Relaxed surfaces of AuIr3O8 (Cmmm)

Miller indices refer to the conventional cell with roughly a = 6.5 Å, b = 6.4 Å, c = 6.4 Å. A slab's termination, or an adsorbate's site, needn't be the most stable one. Unless it was free, the lattice is the bulk crystal's, which may come from another functional.

A (100) slab (4 Au, 12 Ir and 32 O atoms, net moment 0.1 μB), relaxed in r2SCAN:
48
Lattice="6.4049 0 0 0 6.4745 0 0 0 26.2966" pbc="T T F"
O 0 0 7.133
O 0 3.237 7.135
Au 3.202 0 8.153
O 1.955 1.686 8.23
O 4.45 1.686 8.23
O 1.955 4.788 8.23
O 4.45 4.788 8.23
Ir 0 1.631 8.282
Ir 0 4.843 8.283
Ir 3.202 3.237 8.463
O 0 0 9.461
O 0 3.237 9.529
O 3.202 3.238 10.38
O 3.202 0 10.493
Au 0 0.001 11.47
O 1.286 1.732 11.543
O 5.119 1.732 11.543
Ir 0 3.238 11.51
O 1.286 4.743 11.543
O 5.119 4.743 11.543
Ir 3.202 1.616 11.618
Ir 3.202 4.86 11.618
O 3.202 0.001 12.815
O 3.202 3.238 12.816
O 0 0.001 13.481
O 0 3.238 13.48
Ir 0 1.616 14.679
Ir 0 4.86 14.679
Au 3.202 0.001 14.827
O 1.916 1.732 14.754
O 4.488 1.732 14.754
Ir 3.202 3.238 14.787
O 1.916 4.743 14.754
O 4.489 4.743 14.754
O 0 0 15.803
O 0 3.238 15.917
O 3.202 0 16.836
O 3.202 3.237 16.767
Ir 0 3.237 17.834
Ir 3.202 1.631 18.014
Ir 3.202 4.843 18.014
Au 0 0 18.144
O 1.248 1.686 18.066
O 5.157 1.686 18.066
O 1.248 4.788 18.067
O 5.157 4.788 18.067
O 3.202 0 19.164
O 3.202 3.237 19.161

A (201) slab (8 Au, 24 Ir and 64 O atoms, net moment 0.1 μB), relaxed in r2SCAN:
96
Lattice="7.8932 0 0 -2.6961 11.7081 0 0 0 25.7442" pbc="T T F"
O 0.286 8.044 6.417
O 1.333 10.45 7.28
O 6.458 2.927 7.378
O 2.048 6.155 7.517
O 7.065 0.256 7.621
Ir -0.156 9.463 7.68
O -0.566 5.327 7.765
Ir 0.288 6.895 7.865
Ir 5.676 1.475 8.047
Au 2.571 9.147 8.211
Au 0.273 3.535 8.286
O -1.497 8.116 8.286
O 3.901 1.969 8.408
O 4.553 4.988 8.984
O -0.752 10.824 8.985
O 1.028 1.706 9.17
O 3.639 7.6 9.181
O 2.026 4.042 9.258
Ir 2.841 5.833 9.286
Ir -2.567 11.66 9.341
O 4.578 9.915 9.363
O 1.008 6.625 9.635
O 6.174 0.662 9.713
Ir 2.767 2.321 9.964
Ir 5.336 8.252 9.97
O -0.815 3.795 10.453
O 1.781 9.711 10.482
O 6.066 6.484 10.622
O 3.44 0.621 10.725
Ir 5.32 4.69 10.743
O -0.907 8.892 10.836
Ir 0.027 10.546 10.824
O 4.394 3.011 10.855
O 3.545 5.545 11.116
O -1.752 11.407 11.161
Au 0.062 6.993 11.398
Au 5.346 1.149 11.491
O 1.837 2.629 11.747
O 4.421 8.484 11.747
Ir 0.073 3.463 12.198
O 0.967 5.132 12.178
O 1.919 7.537 12.248
Ir 2.66 9.327 12.208
O 3.562 11.008 12.213
O 7.246 1.679 12.287
O 6.193 4.312 12.533
O 0.901 10.207 12.594
Ir 2.678 5.804 12.862
Ir -2.607 11.661 12.912
O 4.474 1.436 13.247
O -0.835 7.269 13.171
O 3.429 4.08 13.502
O 4.391 6.472 13.55
O -1.862 9.925 13.51
O 1.811 0.609 13.612
Ir 2.705 2.289 13.585
Ir 5.295 8.143 13.558
O 0.939 3.122 14.035
O 3.535 8.986 14.02
Au 5.317 4.61 14.286
Au 0.009 10.472 14.373
O 1.819 6.068 14.61
O 7.122 0.205 14.662
O 6.28 2.731 14.924
Ir 0.037 6.925 14.944
O 0.963 8.592 14.937
Ir 5.349 1.063 15.038
O -0.683 5.133 15.039
O 1.913 10.985 15.157
O 3.596 1.957 15.331
O -1.721 7.757 15.282
Ir 0 3.434 15.813
Ir 2.628 9.219 15.803
O 4.485 5.103 16.058
O -0.934 10.831 16.143
Ir 2.634 5.809 16.43
O 3.382 7.554 16.407
O 0.745 1.714 16.522
Ir 5.129 11.629 16.492
O 1.736 4.055 16.605
O 4.329 9.863 16.593
O 6.115 0.767 16.797
O 0.817 6.644 16.782
O 6.757 3.791 17.363
Au 2.495 2.227 17.493
O 1.569 9.35 17.489
Au 5.393 8.314 17.561
Ir 4.982 4.288 17.724
Ir -0.212 10.571 17.912
O 3.337 0.432 18.012
O 3.59 5.505 18.15
Ir 0.224 8.002 18.09
O -1.973 11.307 18.262
O 4.203 2.838 18.399
O -1.263 7.014 18.494
O -0.214 9.419 19.357

A (001) slab (4 Au, 12 Ir and 32 O atoms), relaxed in r2SCAN:
48
Lattice="4.5148 0 0 -0.0566 9.0294 0 0 0 27.2691" pbc="T T F"
Au -0.028 4.515 7.071
O 3.028 3.115 7.276
O 1.43 5.914 7.276
Ir 2.403 2.364 8.829
Ir 2.055 6.665 8.829
O 3.603 0.934 8.88
O 0.855 8.096 8.88
O 0.899 3.532 8.976
O 3.559 5.497 8.976
Ir 0 0 10.321
O 1.437 1.367 10.386
Ir -0.028 4.515 10.404
O 3.021 7.663 10.386
O 3.084 3.152 10.464
O 1.375 5.878 10.464
O 3.636 0.926 11.854
O 0.859 3.577 11.919
O 3.599 5.452 11.919
O 0.822 8.103 11.854
Ir 2.232 2.233 11.998
Ir 2.226 6.797 11.998
Au 0 0 13.61
O 1.444 1.392 13.625
O 3.043 3.123 13.643
O 1.415 5.906 13.643
O 3.015 7.638 13.625
Au -0.028 4.515 13.659
O 3.626 0.937 15.35
Ir 2.254 2.282 15.271
Ir 2.204 6.747 15.271
O 0.832 8.093 15.35
O 0.85 3.589 15.414
O 3.608 5.441 15.414
O 1.402 1.364 16.805
O 3.056 7.665 16.805
Ir 0 0 16.864
O 3.049 3.148 16.882
Ir -0.028 4.515 16.948
O 1.409 5.881 16.882
O 3.587 0.982 18.292
O 0.872 8.047 18.292
Ir 2.083 2.151 18.44
O 0.883 3.581 18.389
O 3.575 5.449 18.389
Ir 2.375 6.878 18.44
O 1.459 1.399 19.993
O 3 7.63 19.993
Au 0 0 20.197

A (112) slab (4 Au, 12 Ir and 32 O atoms), relaxed in r2SCAN:
48
Lattice="4.5148 0 0 -0.0566 11.1108 0 0 0 23.9794" pbc="T T F"
O 0.969 2.053 7.206
O 1.49 4.97 7.264
O 0.897 7.713 7.387
O 1.333 10.476 7.403
Au 0.007 3.74 7.9
Ir 2.133 0.957 8.13
Ir 2.13 6.482 8.108
Ir 0.091 9.252 8.119
O 3.665 5.449 8.824
O 3.097 8.151 8.837
O 3.591 10.903 8.778
O 3.1 2.601 8.864
O 1.555 1.18 9.984
O 1.525 6.679 9.959
O 0.724 9.26 9.955
O 0.885 3.987 10.074
Au 4.502 0.106 10.684
Ir 2.288 2.92 10.704
Ir 0.025 5.6 10.661
Ir 2.287 8.399 10.654
O 3.698 7.272 11.378
O 2.941 10.128 11.429
O 3.685 1.956 11.547
O 3.069 4.57 11.454
O 0.858 5.695 12.432
O 1.474 3.08 12.526
O 0.845 0.378 12.601
O 1.546 8.633 12.551
Ir 0.003 2.05 13.318
Ir 2.256 4.731 13.275
Au 0.042 7.544 13.295
Ir 2.2 10.362 13.325
O 3.658 3.663 13.906
O 3.019 0.971 14.021
O 2.988 6.47 13.996
O 3.763 9.5 14.025
O 1.444 5.05 15.116
O 1.39 10.609 15.143
O 0.878 2.201 15.156
O 0.896 7.858 15.201
Ir 2.41 6.693 15.849
Ir 2.413 1.168 15.872
Ir 4.396 9.508 15.86
Au 0.021 3.91 16.079
O 3.154 8.285 16.577
O 3.59 11.048 16.592
O 3.053 2.68 16.716
O 3.575 5.597 16.774
